Relaxed structures from a DFT study of these cases:
- an O vacancy with 2 N in place of 2 O beside it near the interface of amorphous HfO2 on amorphous InGa3Zn2O8
- an O vacancy near the interface of amorphous HfO2 on amorphous InGa3Zn2O8

They can include metastable forms and reference structures, such as a clean host or a free molecule. Learned potentials proposed many of the starting structures, and made any amorphous part.

A periodic cell (Ga30Hf40In10N2O157Zn20, charge +2), relaxed in r2SCAN:
259
Lattice="11 0 0 0 11 0 0 0 25.96" pbc="T T T"
O 6.322 8.399 0.017
Ga 0.855 4.88 0.225
O 0.625 1.371 0.382
Ga 1.821 9.373 0.553
O 4.282 0.004 0.679
O 4.512 5.771 0.722
O 0.585 8.032 0.797
O 3.462 8.479 0.918
Zn 4.76 1.907 1
O 10.261 5.855 0.971
In 9.722 2.47 1.098
O 7.678 9.988 1.353
Zn 7.273 0.876 1.738
O 1.828 5.539 1.713
O 7.203 5.891 1.701
Zn 7.101 7.987 1.799
In 9.786 9.851 1.839
O 1.024 10.38 1.926
Ga 1.396 1.321 2.131
O 6.227 2.617 2.147
Zn 5.763 4.578 2.062
Ga 4.529 9.779 2.103
O 3.156 2.042 2.188
Ga 0.489 6.802 2.292
O 9.059 7.822 2.329
O 0.621 3.083 2.401
In 3.464 6.804 2.435
O 9.356 0.881 2.464
O 8.867 3.718 2.576
Ga 8.895 5.594 2.55
Zn 2.636 3.864 2.691
O 5.278 8.083 2.843
O 5.768 0.068 3.001
O 1.678 7.882 3.188
O 4.279 4.884 3.315
O 3.351 10.158 3.471
O 10.573 5.805 3.585
Zn 4.025 1.004 3.702
Zn 7.532 2.854 3.661
Ga 1.505 9.701 3.721
Ga 0.236 4.112 3.925
O 10.297 9.671 4.011
O 1.192 0.759 4.063
O 8.126 6.093 4.285
In 10.091 0.81 4.494
In 9.065 7.966 4.488
Ga 6.736 10.634 4.481
O 1.956 4.386 4.623
O 3.562 6.947 4.741
Ga 5.49 7.815 4.704
O 7.103 8.87 4.724
O 7.997 1.005 4.888
O 10.326 2.933 5.006
O 6.552 3.638 5.079
Ga 3.629 5.101 5.081
O 3.655 1.954 5.277
Ga 7.277 5.211 5.62
O 1.661 9.375 5.59
O 5.819 6.328 5.766
O 5.869 0.244 5.992
Ga 2.768 8.023 6.01
In 1.905 1.188 6.069
Zn 5.036 2.895 6.11
O 4.574 8.674 6.309
O 9.821 7.849 6.413
O 10.834 0.361 6.558
Zn 0.019 9.341 6.625
Ga 7.463 1.144 6.727
Ga 10.498 3.292 6.783
O 3.819 4.524 6.892
O 10.923 5.044 7.066
Ga 4.729 10.346 7.087
O 8.194 5.138 7.253
O 1.19 2.715 7.398
Zn 1.828 5.038 7.382
Ga 9.636 6.345 7.43
Zn 5.536 7.243 7.433
O 3.044 10.994 7.448
O 9.071 2.296 7.46
O 6.324 2.417 7.475
O 2.177 7.124 7.485
O 8.306 10.712 7.676
Ga 9.851 0.639 8.193
O 7.165 7.693 8.298
O 0.501 9.642 8.571
O 5.69 10.409 8.648
In 7.74 3.514 8.707
Ga 7.429 9.439 8.831
Ga 4.308 4.544 8.88
Ga 2.235 10.223 8.931
Zn 5.478 1.441 9.023
O 4.577 6.497 8.97
O 10.138 6.82 9.147
Zn 1.268 2.203 9.235
O 4.039 2.753 9.276
Ga 2.754 7.22 9.281
O 2.448 5.27 9.392
O 3.483 8.989 9.547
O 10.504 1.302 9.737
O 7.396 1.593 9.679
O 6.15 4.533 9.774
Ga 10.666 8.54 9.812
O 8.981 9.353 10.041
O 2.147 0.546 10.161
In 6.408 6.681 10.161
O 8.999 4.05 10.266
O 1.276 7.741 10.534
Ga 9.539 5.781 10.577
O 6.494 8.885 10.574
Ga 4.839 9.751 10.681
O 1.633 3.018 10.916
O 5.136 0.615 10.969
Ga 1.626 4.812 10.992
Zn 0.466 0.367 11.178
O 8.23 6.85 11.189
Ga 6.997 0.951 11.304
In 3.467 1.992 11.266
Zn 6.339 3.71 11.649
O 10.935 5.18 11.583
Ga 8.092 8.819 11.654
In 9.482 2.815 11.949
O 10.935 9.6 11.859
O 5.427 6.382 12.024
O 4.494 3.602 12.221
O 2.323 5.883 12.342
Ga 1.008 8.117 12.368
O 4.576 9.27 12.428
O 7.764 10.686 12.402
N 7.416 2.346 12.531
Ga 4.066 5.334 12.642
O 10.775 1.338 12.801
O 2.808 0.902 12.94
Zn 5.832 7.951 13.176
O 10.68 7.254 13.305
O 7.75 8.25 13.371
Zn 10.063 10.428 13.418
O 9.571 4.108 13.598
Zn 3.414 10.177 13.592
O 1.313 3.587 13.651
Hf 0.227 5.282 13.685
O 2.18 8.521 13.735
Hf 1.468 1.747 14.12
Hf 7.252 0.822 14.232
N 4.096 5.452 14.537
Zn 9.06 7.473 14.549
O 5.571 1.864 14.903
O 6.774 4.597 14.857
Hf 3.148 7.249 14.925
O 0.357 10.695 14.928
O 8.772 10.652 14.901
O 5.048 7.936 14.975
O 1.575 5.924 15.181
O 8.463 2.129 15.313
Hf 4.997 3.751 15.327
O 5.998 10.505 15.305
Hf 8.579 4.161 15.416
O 9.925 5.799 15.401
O 3.008 10.601 15.492
O 3.151 2.61 15.607
O 0.622 1.876 15.977
Hf 9.888 0.861 16.13
O 7.97 7.784 16.214
Hf 4.537 0.669 16.326
Hf 1.278 9.616 16.402
Hf 6.229 8.831 16.48
O 2.636 7.968 16.692
O 10.862 8.016 16.673
Hf 0.443 6.016 16.886
O 10.897 4.01 16.964
Hf 1.807 2.977 17.238
O 5.318 4.111 17.216
O 8.254 4.475 17.401
O 10.339 10.391 17.507
O 5.957 1.278 17.691
O 5.431 7.308 17.661
O 4.846 9.89 17.718
Hf 9.133 8.512 17.805
O 9.411 1.811 17.904
O 2.06 4.938 17.9
O 7.521 9.78 17.91
O 3.455 1.871 18
Hf 6.737 5.732 18.034
O 2.12 10.257 18.015
Hf 3.616 8.242 18.522
O 0.97 1.862 18.73
Hf 9.945 3.687 18.778
O 10.653 5.873 18.789
O 8.14 6.968 18.788
Hf 5.247 2.865 18.905
O 1.649 7.713 19.121
Hf 6.494 0.074 19.309
Hf 10.12 0.501 19.304
Hf 2.675 0.581 19.483
O 6.014 4.83 19.573
O 10.088 8.511 19.595
O 3.773 6.5 19.655
Hf 1.723 5.763 19.849
O 6.938 2.174 19.861
O 8.69 4.589 20.045
O 4.67 1.01 20.072
O 3.381 9.556 20.132
O 0.59 4.047 20.237
O 8.406 10.876 20.171
O 0.775 10.852 20.296
Hf 9.434 6.501 20.445
O 9.8 2.185 20.468
O 4.135 3.485 20.483
Hf 0.873 8.841 20.643
O 6.178 9.808 20.956
O 2.341 1.726 21.219
Hf 4.656 5.373 21.235
O 0.346 6.829 21.282
Hf 7.652 3.347 21.359
O 8.106 7.715 21.386
Hf 0.526 2.458 21.506
O 2.574 5.608 21.702
Hf 4.399 9.11 21.911
Hf 8.122 9.666 21.865
O 6.578 4.93 22.039
O 5.288 7.227 22.018
O 10.263 9.52 21.996
Hf 4.207 2.087 22.085
O 2.302 8.456 22.15
O 9.074 5.568 22.351
O 6.225 2.213 22.533
O 4.218 0.027 22.555
O 4.198 4.047 22.943
Hf 7.221 6.684 22.938
O 8.691 2.84 23.013
O 0.456 3.572 23.13
Hf 1.625 6.777 23.089
O 0.396 1.011 23.232
O 7.202 8.734 23.522
O 8.671 10.801 23.537
Hf 10.678 10.221 23.802
Hf 9.619 4.45 23.935
O 0.318 8.239 23.969
O 4.283 8.975 24.042
O 3.163 1.769 24.068
Hf 7.1 2.224 24.44
O 3.119 6.404 24.388
O 0.314 5.828 24.534
O 5.813 6.006 24.481
O 8.553 6.487 24.643
Hf 3.905 10.909 24.589
O 6.056 0.343 24.701
Hf 1.244 2.233 24.662
Hf 4.127 4.519 24.848
O 1.895 10.322 24.952
O 8.031 3.922 25.155
Hf 7.489 10.004 25.175
O 5.412 3.034 25.428
Hf 10.2 7.397 25.41
Hf 4.653 7.495 25.357
O 10.668 3.527 25.541
O 2.315 3.87 25.504
O 9.605 9.438 25.547
Zn 7.211 5.523 25.805
O 8.197 1.266 25.91

A periodic cell (Ga30Hf40In10N2O157Zn20, charge +2), relaxed in r2SCAN:
259
Lattice="11 0 0 0 11 0 0 0 25.96" pbc="T T T"
Ga 0.827 4.833 0.193
O 0.608 1.313 0.351
Ga 1.816 9.319 0.55
O 4.524 5.713 0.69
O 4.34 10.974 0.679
O 0.563 7.989 0.794
O 3.478 8.439 0.889
Zn 4.772 1.884 1
O 10.238 5.814 0.956
In 9.706 2.421 1.089
O 7.646 9.948 1.327
O 1.823 5.49 1.661
O 7.187 5.846 1.701
Zn 7.255 0.83 1.757
Zn 7.071 7.953 1.788
In 9.752 9.81 1.846
O 1.014 10.33 1.922
Ga 1.383 1.268 2.102
Zn 5.718 4.564 2.057
Ga 4.529 9.762 2.114
O 3.139 2.014 2.165
O 6.194 2.615 2.192
Ga 0.504 6.75 2.271
O 9.016 7.779 2.346
O 0.555 3.003 2.371
In 3.468 6.774 2.404
O 9.311 0.843 2.482
Ga 8.883 5.572 2.546
O 8.876 3.687 2.588
Zn 2.606 3.835 2.65
O 5.246 8.063 2.857
O 5.78 0.046 3.079
O 1.715 7.826 3.156
O 4.235 4.929 3.332
O 3.33 10.145 3.459
O 10.575 5.78 3.555
Zn 4.035 0.998 3.681
Zn 7.533 2.839 3.671
Ga 1.497 9.633 3.721
Ga 0.146 4.045 3.88
O 1.167 0.736 4.04
O 10.312 9.621 4.005
O 8.177 5.998 4.335
In 10.086 0.807 4.493
O 1.893 4.28 4.506
In 9.038 7.932 4.49
Ga 6.737 10.669 4.594
Ga 5.457 7.848 4.714
O 7.087 8.887 4.757
O 3.5 6.951 4.921
O 8.043 0.981 4.995
O 10.262 2.969 5.081
Ga 3.45 5.081 5.076
O 3.712 1.863 5.306
O 6.699 3.441 5.272
Ga 7.239 5.134 5.622
O 1.657 9.342 5.606
O 5.878 6.354 5.677
In 1.914 1.143 5.998
O 5.928 0.333 6.134
Zn 5.096 2.781 6.22
Ga 2.853 8.11 6.188
O 4.675 8.723 6.408
O 10.827 0.312 6.529
O 9.733 7.894 6.451
Zn 0.007 9.316 6.634
O 3.977 4.38 6.698
Ga 7.531 1.251 6.84
Ga 10.502 3.43 6.848
Ga 4.805 10.405 7.23
O 1.105 2.606 7.306
O 10.505 5.206 7.288
O 7.838 5.233 7.417
Zn 5.739 7.169 7.376
O 3.061 10.969 7.454
O 9.114 2.354 7.62
Ga 9.056 6.661 7.638
O 6.369 2.384 7.837
O 2.215 7.566 7.831
O 8.324 10.819 7.841
Zn 0.895 6.202 8.024
Ga 9.991 0.642 8.174
O 7.397 7.721 8.258
Ga 3.83 4.608 8.516
O 0.421 9.8 8.634
O 4.684 6.287 8.713
O 5.8 10.482 8.792
In 7.761 3.64 8.9
Ga 7.436 9.472 8.879
Ga 2.25 10.14 8.908
Zn 1.874 2.252 8.955
O 3.802 2.889 9.228
O 10.223 7.074 9.167
O 2.252 5.415 9.346
Zn 5.559 1.575 9.413
O 3.619 9.103 9.591
Ga 3.039 7.295 9.727
O 2.14 0.59 10.038
O 10.119 0.948 9.994
Ga 10.752 8.771 10.039
O 9.287 4.218 10.199
In 6.197 6.61 10.241
O 8.892 9.458 10.194
O 7.43 1.876 10.414
O 6.51 4.58 10.426
O 1.003 2.883 10.599
Ga 9.696 5.962 10.587
O 6.38 8.75 10.6
O 1.403 7.93 10.66
Ga 4.871 9.912 10.76
Ga 1.616 4.559 10.888
Ga 8.629 0.514 10.977
O 4.914 0.768 11.016
O 8.192 6.811 11.144
O 4.26 6.805 11.181
Zn 0.702 0.405 11.289
In 3.308 1.99 11.372
O 0.167 5.466 11.562
O 3.2 4.055 11.721
Ga 7.934 8.644 11.724
In 10.146 3.017 11.804
N 7.87 2.231 11.915
Zn 7.669 4.221 11.939
O 10.985 9.603 11.885
O 7.832 10.537 12.306
Ga 3.781 5.607 12.466
O 4.472 9.505 12.524
Ga 1.063 8.123 12.554
O 10.562 1.153 12.704
O 2.355 0.901 12.884
O 2.107 6.494 12.969
O 0.799 3.571 13.277
O 9.161 4.417 13.34
O 10.485 7.384 13.341
O 7.489 8.03 13.401
Zn 9.992 10.363 13.435
Zn 5.676 8.423 13.484
Hf 0.252 5.493 13.728
Zn 3.245 10.299 13.728
Hf 7.043 0.777 13.954
Hf 1.069 1.809 14.205
N 4.453 5.557 14.161
O 1.94 8.749 14.174
O 5.294 2.083 14.321
Zn 8.866 7.316 14.585
Hf 3.111 7.071 14.842
O 8.579 10.603 14.762
Hf 5.385 4.005 15.004
O 4.751 8.25 15.128
O 0.286 10.985 15.09
O 7.915 2.094 15.17
O 5.879 10.723 15.237
O 10.401 2.407 15.283
O 1.622 5.662 15.285
O 10.041 5.739 15.423
Hf 8.981 3.946 15.512
O 7.063 4.891 15.533
O 2.423 2.392 15.559
O 3.066 10.738 15.619
Hf 9.52 0.813 16.076
Hf 4.433 1.149 16.09
O 7.843 7.716 16.254
Hf 1.327 9.591 16.282
Hf 6.108 8.948 16.548
O 10.844 8.022 16.618
O 4.623 3.426 16.683
O 2.508 7.717 16.699
O 0.161 4.018 17.03
Hf 0.656 6.137 17.002
Hf 1.967 3.121 17.371
O 8.621 4.413 17.422
O 10.296 10.391 17.426
Hf 7.045 5.848 17.541
O 5.426 7.23 17.505
O 5.865 1.18 17.554
Hf 9.164 8.54 17.753
O 7.585 9.873 17.767
O 9.296 1.792 17.858
O 3.402 1.728 17.967
O 2.252 5.032 18.032
O 2.117 10.054 17.987
O 4.98 9.687 18.085
O 0.891 1.825 18.531
Hf 3.614 8.102 18.489
Hf 5.264 2.83 18.719
O 6.088 4.65 18.712
O 8.252 6.934 18.707
Hf 10.054 3.616 18.762
O 10.731 5.797 18.832
O 1.63 7.601 19.113
Hf 10.083 0.442 19.218
Hf 6.418 10.991 19.256
Hf 2.673 0.45 19.414
O 10.12 8.53 19.53
O 3.826 6.499 19.749
O 6.911 2.098 19.756
Hf 1.714 5.704 19.942
O 4.644 0.949 20.034
O 8.782 4.51 20.064
O 8.378 10.807 20.118
O 0.696 3.93 20.231
O 3.248 9.475 20.155
O 0.751 10.859 20.246
O 9.816 2.111 20.427
O 4.318 3.518 20.398
Hf 9.436 6.448 20.413
Hf 0.909 8.824 20.603
O 6.156 9.772 20.958
O 2.371 1.722 21.097
Hf 7.66 3.241 21.249
Hf 4.605 5.366 21.302
O 0.337 6.809 21.291
O 8.088 7.683 21.309
Hf 0.527 2.33 21.497
O 6.591 4.925 21.745
O 2.56 5.561 21.779
Hf 8.12 9.626 21.822
Hf 4.371 9.076 21.893
Hf 4.229 2.033 21.99
O 10.273 9.48 21.968
O 5.28 7.201 22.061
O 2.271 8.431 22.183
O 9.063 5.579 22.353
O 6.231 2.171 22.479
O 4.196 10.994 22.527
O 8.685 2.8 22.946
O 4.21 3.986 22.913
Hf 7.228 6.646 22.888
O 0.44 3.49 23.1
Hf 1.591 6.769 23.12
O 0.432 0.933 23.2
O 7.244 8.665 23.492
O 8.667 10.762 23.516
Hf 10.657 10.171 23.781
Hf 9.608 4.394 23.889
O 3.158 1.733 24.033
O 0.288 8.206 23.988
O 4.295 8.95 24.023
Hf 7.105 2.172 24.396
O 5.807 5.924 24.418
O 3.103 6.358 24.39
O 0.282 5.785 24.517
Hf 1.242 2.187 24.642
O 8.523 6.453 24.637
Hf 3.915 10.887 24.575
O 6.064 0.292 24.652
Hf 4.122 4.455 24.828
O 1.926 10.279 24.962
O 7.999 3.894 25.078
Hf 7.479 9.944 25.159
Hf 4.655 7.445 25.311
O 5.408 2.975 25.406
Hf 10.158 7.35 25.415
O 10.643 3.48 25.515
O 2.299 3.823 25.477
O 9.581 9.398 25.547
Zn 7.195 5.484 25.793
O 8.175 1.256 25.908
O 6.333 8.317 25.938

A periodic cell (Ga30Hf40In10N2O157Zn20, charge +3, net moment 1 μB), relaxed in r2SCAN:
259
Lattice="11 0 0 0 11 0 0 0 25.96" pbc="T T T"
O 6.334 8.359 0.03
Ga 0.821 4.826 0.225
O 0.568 1.314 0.366
Ga 1.805 9.306 0.535
O 4.514 5.728 0.716
O 4.316 10.967 0.665
O 0.527 8.004 0.827
O 3.458 8.435 0.905
Zn 4.72 1.889 0.955
O 10.226 5.809 0.993
In 9.685 2.417 1.096
O 7.576 9.973 1.317
O 1.823 5.507 1.681
O 7.186 5.841 1.677
Zn 7.197 0.853 1.754
Zn 7.068 7.901 1.787
In 9.791 9.806 1.805
O 1.025 10.341 1.892
Ga 1.374 1.292 2.101
O 3.128 2.029 2.148
Zn 5.736 4.54 2.061
Ga 4.527 9.751 2.096
O 6.172 2.571 2.164
Ga 0.503 6.744 2.298
O 8.972 7.84 2.275
O 9.264 0.798 2.45
O 0.564 3.046 2.37
In 3.476 6.778 2.433
Ga 8.875 5.52 2.531
O 8.804 3.651 2.564
Zn 2.621 3.848 2.661
O 5.282 8.067 2.848
O 5.789 0.043 3.045
O 1.69 7.834 3.193
O 4.269 4.889 3.314
O 3.338 10.167 3.435
O 10.541 5.773 3.575
Zn 4.055 1.019 3.653
Zn 7.492 2.821 3.705
Ga 1.492 9.663 3.676
Ga 0.204 4.061 3.916
O 1.14 0.732 4
O 10.316 9.606 3.959
O 8.083 6.068 4.23
In 10.053 0.761 4.486
O 1.936 4.38 4.527
In 9.059 7.922 4.453
Ga 6.721 10.611 4.561
Ga 5.509 7.794 4.728
O 7.117 8.845 4.722
O 3.592 6.963 4.777
O 7.985 0.974 4.949
O 10.257 2.904 4.985
O 6.509 3.63 5.099
Ga 3.581 5.089 5.065
O 3.677 1.905 5.258
Ga 7.28 5.193 5.61
O 1.708 9.449 5.568
O 5.874 6.353 5.823
In 1.939 0.988 5.964
Ga 2.83 8.096 6.027
O 5.931 0.153 6.13
Zn 5.035 2.828 6.16
O 9.87 7.785 6.356
O 4.621 8.691 6.373
O 10.763 0.243 6.512
Zn 0.047 9.27 6.611
Ga 7.507 1.094 6.825
Ga 10.52 3.219 6.77
O 3.737 4.569 6.862
O 10.984 4.974 7.036
O 1.163 2.487 7.234
O 8.272 5.113 7.185
Ga 4.8 10.312 7.271
Zn 1.829 5.239 7.376
Ga 9.706 6.286 7.378
O 9.094 2.245 7.51
O 6.334 2.353 7.525
Zn 5.587 7.245 7.484
O 2.124 7.277 7.503
O 3.096 10.988 7.468
O 8.312 10.704 7.886
Ga 9.944 0.604 8.202
O 7.173 7.718 8.44
O 0.515 9.67 8.569
In 7.732 3.575 8.706
Ga 4.262 4.602 8.838
Zn 1.919 2.24 8.912
Ga 2.274 10.201 8.931
O 5.73 10.47 8.873
O 4.504 6.612 8.99
Ga 7.486 9.444 9.042
O 10.192 6.836 9.091
Zn 5.51 1.567 9.161
O 3.86 2.763 9.156
O 6.082 4.684 9.341
O 2.402 5.324 9.321
Ga 2.771 7.307 9.309
O 3.565 9.065 9.561
Ga 10.798 8.495 9.808
O 10.369 1.072 9.871
O 7.302 1.991 10.018
O 9.31 4.07 10.019
O 2.181 0.571 10.102
In 6.342 6.618 10.155
O 9.097 9.118 10.236
Ga 9.785 5.748 10.511
O 1.273 2.937 10.622
O 1.374 7.832 10.577
O 6.6 8.885 10.747
Ga 4.954 9.928 10.717
Ga 1.834 4.641 10.959
Zn 0.579 0.191 11.141
O 5.019 0.888 11.066
In 3.278 2.026 11.325
In 10.205 2.71 11.286
O 8.254 6.419 11.343
O 3.578 4.161 11.492
O 0.269 5.391 11.512
Ga 6.604 1.887 11.671
Ga 8.221 8.37 11.676
O 5.528 6.497 12.079
O 0.108 9.586 12.069
O 4.488 9.371 12.404
Ga 1.132 8.05 12.52
O 7.366 0.561 12.644
Ga 4.121 5.48 12.594
O 10.75 1.275 12.675
N 6.444 3.449 12.77
Zn 7.804 4.867 12.765
O 2.44 6.479 12.835
O 2.62 0.913 12.952
Zn 5.796 8.156 13.206
O 1.41 3.654 13.268
O 9.593 4.175 13.3
O 10.606 7.229 13.265
O 7.784 8.332 13.402
Zn 10.13 10.493 13.459
Hf 0.308 5.329 13.649
Zn 3.311 10.195 13.606
Hf 1.269 1.887 14.077
O 1.958 8.633 14.171
Hf 7.066 0.639 14.534
N 4.331 5.225 14.466
Zn 9.052 7.398 14.632
O 5.327 1.879 14.89
O 7.457 4.9 14.905
Hf 3.132 7.033 14.854
O 8.787 10.59 14.889
Hf 5.789 3.854 15.002
O 4.984 7.844 14.959
O 0.445 10.998 15.104
O 10.703 2.46 15.328
O 1.653 5.64 15.277
O 8.109 2.122 15.422
O 10.12 5.763 15.405
O 3.139 10.436 15.523
O 5.805 10.418 15.471
Hf 9.18 3.948 15.644
O 2.593 2.207 15.657
Hf 9.775 0.862 16.115
O 7.913 7.717 16.222
Hf 1.374 9.548 16.229
Hf 4.295 0.848 16.295
Hf 6.136 8.717 16.549
O 10.848 8.028 16.606
O 2.549 7.714 16.697
O 5.643 3.979 17.009
Hf 0.632 6.146 16.966
O 10.995 4.066 17.075
Hf 1.813 3.061 17.307
O 8.433 4.402 17.454
O 10.261 10.379 17.495
O 5.836 1.157 17.643
O 5.371 7.113 17.591
Hf 9.126 8.497 17.77
O 7.513 9.739 17.846
O 9.389 1.836 17.888
Hf 6.809 5.655 17.915
O 2.196 10.198 17.894
O 3.468 1.98 18.014
O 2.189 4.942 18.009
O 4.941 9.64 18.061
O 0.938 1.75 18.517
Hf 3.575 8.111 18.511
Hf 5.294 2.852 18.809
Hf 9.959 3.673 18.848
O 10.687 5.818 18.838
O 8.167 6.918 18.752
O 1.585 7.617 19.079
Hf 6.363 10.922 19.241
Hf 10.04 0.437 19.254
Hf 2.628 0.509 19.418
O 5.999 4.821 19.46
O 10.085 8.484 19.572
O 3.754 6.505 19.743
O 6.899 2.114 19.803
Hf 1.7 5.697 19.926
O 4.6 0.923 20.043
O 8.699 4.559 20.109
O 8.332 10.801 20.125
O 0.641 3.927 20.232
O 3.173 9.479 20.159
O 0.727 10.832 20.222
O 4.199 3.436 20.446
Hf 9.422 6.502 20.428
O 9.784 2.128 20.454
Hf 0.899 8.814 20.613
O 6.115 9.746 20.98
O 2.302 1.694 21.146
Hf 4.667 5.319 21.22
Hf 7.613 3.261 21.31
O 0.343 6.802 21.295
O 8.057 7.693 21.351
Hf 0.483 2.357 21.537
O 2.566 5.552 21.757
Hf 8.082 9.635 21.825
Hf 4.332 9.045 21.895
Hf 4.178 2.018 22.011
O 6.586 4.881 21.991
O 5.271 7.175 22.04
O 10.249 9.493 21.974
O 2.25 8.415 22.206
O 9.085 5.604 22.38
O 6.196 2.149 22.503
O 4.146 10.966 22.531
O 4.193 3.979 22.918
Hf 7.212 6.644 22.917
O 8.662 2.806 22.979
O 0.424 3.519 23.132
Hf 1.579 6.735 23.104
O 0.389 0.952 23.226
O 7.209 8.68 23.524
O 8.644 10.777 23.516
Hf 10.647 10.164 23.785
Hf 9.591 4.409 23.917
O 0.255 8.189 23.991
O 4.292 8.931 24.033
O 3.129 1.724 24.053
Hf 7.06 2.171 24.395
O 3.092 6.368 24.412
O 5.79 5.952 24.462
O 6.026 0.302 24.638
O 0.277 5.787 24.558
Hf 3.877 10.868 24.565
Hf 1.218 2.193 24.661
O 8.508 6.428 24.67
Hf 4.095 4.467 24.81
O 1.885 10.262 24.944
O 8.013 3.844 25.146
Hf 7.459 9.974 25.119
Hf 4.633 7.436 25.334
O 5.394 2.993 25.401
Hf 10.142 7.346 25.432
O 10.631 3.482 25.538
O 2.289 3.821 25.494
O 9.555 9.411 25.555
Zn 7.168 5.433 25.787
O 8.116 1.195 25.936
